Relaxed structures: Ti4C3Bi

Films of Ti4C3Bi with (11-20) faces were cut to different thicknesses. Each has the bulk's composition, and bare surfaces. Indices refer to the conventional cell of the ordered crystal (R-3m). The in-plane lattice was held at the bulk's, and all atoms relaxed.

Ti4C3Bi (R-3m), relaxed in r2SCAN:
{"group": "R-3m", "cell": {"a": 3.175, "c": 35.986}, "sites": [["Bi", "3b", 0, 0, 0.5], ["C", "3a", 0, 0, 0], ["C", "6c", 0, 0, 0.2629], ["Ti", "6c", 0, 0, 0.0971], ["Ti", "6c", 0, 0, 0.3657]]}

Ti4C3Bi (R-3m), relaxed in r2SCAN+SOC:
{"group": "R-3m", "cell": {"a": 3.176, "c": 35.887}, "sites": [["Bi", "3b", 0, 0, 0.5], ["C", "3a", 0, 0, 0], ["C", "6c", 0, 0, 0.2628], ["Ti", "6c", 0, 0, 0.0973], ["Ti", "6c", 0, 0, 0.3658]]}

The (11-20) surface of Ti4C3Bi (R-3m), 4.7 Å film, relaxed in r2SCAN:
24
Lattice="12.135 0.0036 0 -0.8318 5.4344 0 0 0 16.1497" pbc="T T F"
Bi 6.067 0.002 6.053
C -0.416 2.717 6.539
C 2.482 1.142 6.597
Ti 8.171 2.494 6.558
Ti 3.133 2.944 6.558
C 8.821 4.296 6.597
Ti 10.768 0.828 6.708
Ti 0.535 4.61 6.708
C 0 0 8.075
Ti 3.625 0.393 8.075
C 9.32 1.567 8.075
Ti 0.913 1.949 8.075
Bi 5.652 2.719 8.075
Ti 10.39 3.489 8.075
C 1.983 3.871 8.075
Ti 7.678 5.045 8.075
Ti 10.768 0.828 9.442
Ti 0.535 4.61 9.442
C 2.482 1.142 9.553
Ti 8.171 2.494 9.591
C -0.416 2.717 9.61
Ti 3.133 2.944 9.591
C 8.821 4.296 9.553
Bi 6.067 0.002 10.096

The (11-20) surface of Ti4C3Bi (R-3m), 4.7 Å film, relaxed in PBEsol:
24
Lattice="12.0183 0 0 -0.8255 5.3926 0 0 0 16.1497" pbc="T T F"
Bi 6.009 0 6.095
C -0.413 2.696 6.545
C 2.444 1.139 6.601
Ti 8.097 2.446 6.565
Ti 3.096 2.947 6.565
C 8.748 4.254 6.601
Ti 10.665 0.799 6.708
Ti 0.527 4.594 6.708
C 0 0 8.075
Ti 3.588 0.401 8.075
C 9.243 1.541 8.075
Ti 0.908 1.94 8.075
Bi 5.596 2.696 8.075
Ti 10.285 3.453 8.075
C 1.95 3.851 8.075
Ti 7.605 4.991 8.075
Ti 10.665 0.799 9.442
Ti 0.527 4.594 9.442
C 2.444 1.139 9.549
C 8.748 4.254 9.549
Ti 8.097 2.446 9.585
C -0.413 2.696 9.605
Ti 3.096 2.947 9.585
Bi 6.009 0 10.055

The (11-20) surface of Ti4C3Bi (R-3m), 4.7 Å film, relaxed in r2SCAN+SOC:
24
Lattice="12.1027 -0.0027 0 -0.8325 5.4383 0 0 0 16.1497" pbc="T T F"
Bi 6.051 -0.001 6.003
C -0.416 2.719 6.543
C 2.484 1.135 6.596
Ti 8.131 2.499 6.568
Ti 3.139 2.937 6.568
C 8.786 4.301 6.596
Ti 10.735 0.823 6.708
Ti 0.535 4.613 6.708
C 0 0 8.075
Ti 3.624 0.391 8.075
C 9.288 1.565 8.075
Ti 0.912 1.95 8.075
Bi 5.635 2.718 8.075
Ti 10.358 3.486 8.075
C 1.983 3.871 8.075
Ti 7.646 5.045 8.075
Ti 10.735 0.823 9.442
Ti 0.535 4.613 9.442
C 2.484 1.135 9.554
Ti 8.131 2.499 9.581
C -0.416 2.719 9.607
Ti 3.139 2.937 9.581
C 8.786 4.301 9.554
Bi 6.051 -0.001 10.146

The (11-20) surface of Ti4C3Bi (R-3m), 6.3 Å film, relaxed in r2SCAN:
32
Lattice="12.135 0.0036 0 -0.8318 5.4344 0 0 0 17.7245" pbc="T T F"
Bi 6.067 0.002 6.008
Ti 8.169 2.447 6.532
Ti 3.134 2.991 6.532
C 2.47 1.165 6.625
C 8.833 4.273 6.625
C -0.416 2.717 6.682
Ti 10.745 0.835 6.78
Ti 0.558 4.603 6.78
Bi 5.652 2.719 7.799
C 0 0 8
Ti 3.633 0.435 8.03
C 9.27 1.528 8.041
Ti 0.972 1.932 8.028
Ti 10.331 3.506 8.028
C 2.033 3.91 8.041
Ti 7.67 5.003 8.03
Ti 10.747 0.789 9.697
C 2.449 1.193 9.684
Ti 8.086 2.286 9.694
C -0.416 2.717 9.724
Ti 3.217 3.152 9.694
C 8.854 4.245 9.684
Ti 0.556 4.649 9.697
Bi 6.067 0.002 9.926
Ti 0.974 1.886 10.944
Ti 10.329 3.552 10.944
C 0 0 11.043
C 9.249 1.556 11.099
C 2.054 3.882 11.099
Ti 3.55 0.274 11.193
Ti 7.753 5.164 11.193
Bi 5.652 2.719 11.716

The (11-20) surface of Ti4C3Bi (R-3m), 6.3 Å film, relaxed in PBEsol:
32
Lattice="12.0183 0 0 -0.8255 5.3926 0 0 0 17.7245" pbc="T T F"
Bi 6.009 0 6.051
C 2.44 1.151 6.632
Ti 8.097 2.415 6.554
Ti 3.096 2.978 6.554
C 8.753 4.242 6.632
C -0.413 2.696 6.678
Ti 10.644 0.814 6.79
Ti 0.549 4.579 6.79
Bi 5.596 2.696 7.832
C 0 0 8.029
Ti 3.597 0.436 8.046
Ti 7.596 4.957 8.046
C 9.194 1.512 8.059
Ti 0.957 1.924 8.05
Ti 10.235 3.469 8.05
C 1.999 3.881 8.059
Ti 10.648 0.773 9.674
C 2.412 1.185 9.665
Ti 8.009 2.26 9.679
C -0.413 2.696 9.695
Ti 3.184 3.132 9.679
C 8.781 4.208 9.665
Ti 0.545 4.62 9.674
Bi 6.009 0 9.892
Ti 0.961 1.882 10.934
Ti 10.232 3.51 10.934
C 0 0 11.047
C 9.165 1.545 11.092
C 2.027 3.847 11.092
Ti 3.509 0.281 11.171
Ti 7.684 5.111 11.171
Bi 5.596 2.696 11.673

The (11-20) surface of Ti4C3Bi (R-3m), 6.3 Å film, relaxed in r2SCAN+SOC:
32
Lattice="12.1027 -0.0027 0 -0.8325 5.4383 0 0 0 17.7245" pbc="T T F"
Bi 6.051 -0.001 5.961
Ti 8.138 2.446 6.531
Ti 3.132 2.989 6.531
C 2.47 1.164 6.625
C 8.8 4.272 6.625
C -0.416 2.719 6.683
Ti 10.713 0.83 6.781
Ti 0.557 4.606 6.781
Bi 5.635 2.718 7.798
C 0 0 7.999
Ti 3.629 0.437 8.036
C 9.238 1.523 8.042
Ti 0.972 1.932 8.028
Ti 10.298 3.504 8.028
C 2.032 3.913 8.042
Ti 7.641 4.999 8.036
Ti 10.714 0.784 9.696
C 2.448 1.194 9.683
Ti 8.057 2.28 9.689
C -0.416 2.719 9.726
Ti 3.213 3.156 9.689
C 8.822 4.242 9.683
Ti 0.556 4.651 9.696
Bi 6.051 -0.001 9.927
Ti 0.973 1.886 10.944
Ti 10.297 3.549 10.944
C 0 0 11.042
C 9.216 1.553 11.1
C 2.054 3.883 11.1
Ti 3.548 0.27 11.193
Ti 7.722 5.165 11.193
Bi 5.635 2.718 11.763

The (11-20) surface of Ti4C3Bi (R-3m), 7.9 Å film, relaxed in r2SCAN:
40
Lattice="12.135 0.0036 0 -0.8318 5.4344 0 0 0 19.2994" pbc="T T F"
Bi 6.067 0.002 5.913
Ti 8.262 2.45 6.505
Ti 3.041 2.988 6.505
C 2.413 1.168 6.616
C 8.89 4.27 6.616
C -0.416 2.717 6.652
Ti 10.772 0.811 6.791
Ti 0.532 4.627 6.791
Bi 5.652 2.719 7.647
Ti 3.603 0.474 8.034
Ti 7.7 4.964 8.034
C 0 0 8.07
C 9.295 1.501 8.064
Ti 0.924 1.965 8.123
Ti 10.379 3.473 8.123
C 2.008 3.937 8.064
Bi 6.067 0.002 9.65
Ti 10.729 0.786 9.65
C 2.478 1.237 9.65
Ti 8.09 2.249 9.65
C -0.416 2.717 9.65
Ti 3.213 3.189 9.65
C 8.825 4.201 9.65
Ti 0.574 4.652 9.65
C 0 0 11.229
C 9.295 1.501 11.236
Ti 0.924 1.965 11.177
Ti 10.379 3.473 11.177
C 2.008 3.937 11.236
Ti 3.603 0.474 11.266
Ti 7.7 4.964 11.266
Bi 5.652 2.719 11.653
Ti 10.772 0.811 12.508
Ti 0.532 4.627 12.508
C -0.416 2.717 12.647
C 2.413 1.168 12.684
C 8.89 4.27 12.684
Ti 8.262 2.45 12.794
Ti 3.041 2.988 12.794
Bi 6.067 0.002 13.387

The (11-20) surface of Ti4C3Bi (R-3m), 7.9 Å film, relaxed in PBEsol:
40
Lattice="12.0183 0 0 -0.8255 5.3926 0 0 0 19.2994" pbc="T T F"
Bi 6.009 0 6.007
Ti 8.182 2.412 6.536
Ti 3.011 2.98 6.536
C 2.385 1.156 6.634
C 8.808 4.237 6.634
C -0.413 2.696 6.661
Ti 10.669 0.794 6.804
Ti 0.524 4.599 6.804
Bi 5.596 2.696 7.707
C 0 0 8.09
Ti 3.561 0.471 8.058
C 9.218 1.488 8.083
Ti 0.917 1.952 8.139
Ti 10.275 3.441 8.139
C 1.975 3.905 8.083
Ti 7.631 4.922 8.058
Bi 6.009 0 9.65
Ti 10.633 0.771 9.65
C 2.428 1.227 9.65
Ti 8.009 2.229 9.65
C -0.413 2.696 9.65
Ti 3.184 3.164 9.65
C 8.765 4.165 9.65
Ti 0.56 4.622 9.65
C 0 0 11.209
Ti 3.561 0.471 11.242
C 9.218 1.488 11.216
Ti 0.917 1.952 11.161
Ti 10.275 3.441 11.161
C 1.975 3.905 11.216
Ti 7.631 4.922 11.242
Bi 5.596 2.696 11.593
Ti 10.669 0.794 12.496
Ti 0.524 4.599 12.496
C -0.413 2.696 12.638
C 2.385 1.156 12.666
C 8.808 4.237 12.666
Ti 8.182 2.412 12.764
Ti 3.011 2.98 12.764
Bi 6.009 0 13.292

The (11-20) surface of Ti4C3Bi (R-3m), 7.9 Å film, relaxed in r2SCAN+SOC:
40
Lattice="12.1027 -0.0027 0 -0.8325 5.4383 0 0 0 19.2994" pbc="T T F"
Bi 6.051 -0.001 5.841
Ti 8.235 2.447 6.506
Ti 3.036 2.988 6.506
C 2.411 1.167 6.616
C 8.859 4.269 6.616
C -0.416 2.719 6.652
Ti 10.739 0.805 6.791
Ti 0.531 4.631 6.791
Bi 5.635 2.718 7.635
Ti 3.598 0.479 8.039
Ti 7.673 4.956 8.039
C 0 0 8.069
C 9.263 1.494 8.065
Ti 0.922 1.966 8.124
Ti 10.349 3.47 8.124
C 2.007 3.941 8.065
Bi 6.051 -0.001 9.65
Ti 10.698 0.78 9.65
C 2.472 1.239 9.65
Ti 8.06 2.242 9.65
C -0.416 2.719 9.65
Ti 3.21 3.194 9.65
C 8.798 4.197 9.65
Ti 0.573 4.656 9.65
C 0 0 11.23
C 9.263 1.494 11.235
Ti 0.922 1.966 11.175
Ti 10.349 3.47 11.175
C 2.007 3.941 11.235
Ti 3.598 0.479 11.261
Ti 7.673 4.956 11.261
Bi 5.635 2.718 11.664
Ti 10.739 0.805 12.508
Ti 0.531 4.631 12.508
C -0.416 2.719 12.647
C 2.411 1.167 12.684
C 8.859 4.269 12.684
Ti 8.235 2.447 12.793
Ti 3.036 2.988 12.793
Bi 6.051 -0.001 13.459
